Monoclinic Ag4Hf2Se5S from first principles

Ag4Hf2Se5S was modelled from Cu2HfS3 (P21/m; itself a constructed crystal) by replacing 83.3% of the S by Se in an ordered pattern, then replacing Cu by Ag.

Method
GPAW relaxed the cell in PBEsol, with GPAW's PBE PAW data sets, plane waves to 550 eV, Gaussian smearing of 0.02 eV. That geometry also served for the hybrid HSE06 (VASP). A copy was also relaxed with the machine-learned potential PET-OMat-S.

Computing times, on virtual CPUs of a shared AMD EPYC server
Method | k-points | One run
PBEsol (GPAW) | 3×6×2 | 2.8 min on 2 CPUs
r2SCAN (VASP) | 3×6×2 | not given
HSE06 (VASP) | 2×3×1 | not given
HSEsol (VASP) | 2×3×1 | not given
PET-OMat-S | n/a | under 1 s on 1 CPU
One run is the wall time to compute the 12-atom cell from scratch, at fixed geometry with those k-points, plus any analysis of its bands, orbitals and charges, which differs between methods.

The formation energy's elemental references include the S8 molecule. Optical values are for the mean permittivity over polarisations, from direct transitions, broadened by 0.1 eV or more, and lack excitons, local fields and phonons. They have a k-mesh of their own (4×8×4), which can leave them a few per cent off. For HSE06 they come from the transitions of PBEsol, all moved by the difference between the direct gaps, which can jump by a few tenths of an eV where that gap changes its k-point or its bands. The onset of absorption is not the band gap. In tests on known crystals, it was typically 23% too low in PBEsol and 8% too low in r2SCAN, but 9% too high with the hybrid HSE06.

Structure
Monoclinic, Pm (No. 6), with a = 7.161 Å, b = 3.761 Å, c = 10.961 Å, β = 92.2°
Se 1b (0.207, 1/2, 0.6355), 1a (0.780, 0, 0.3623), 1b (0.254, 1/2, 0.2270), 1a (0.747, 0, 0.7833), 1a (0.193, 0, 0.9522)
S 1b (0.835, 1/2, 0.0553)
Ag 1b (0.055, 1/2, 0.4133), 1a (0.926, 0, 0.5882), 1b (0.607, 1/2, 0.2181), 1a (0.396, 0, 0.7614)
Hf 1b (0.004, 1/2, 0.8284), 1a (0.996, 0, 0.1750)

Properties
Method | Band gap (eV) | Formation energy (eV/atom) | Volume per atom (Å³) | Onset of strong absorption (10 per μm), in eV
PBEsol | 0.62 | −0.657 | 24.58 | 1.61
HSE06 | 1.55 | n/a | n/a | 2.37
PET-OMat-S | n/a | −0.695 | 26.42 | n/a

In PBEsol the gap is indirect; the valence edge is mainly Se p and Ag d; the conduction edge is mainly Hf d.

Stability
At 0 K, PET-OMat-S finds no imaginary vibration in a supercell of 24 atoms.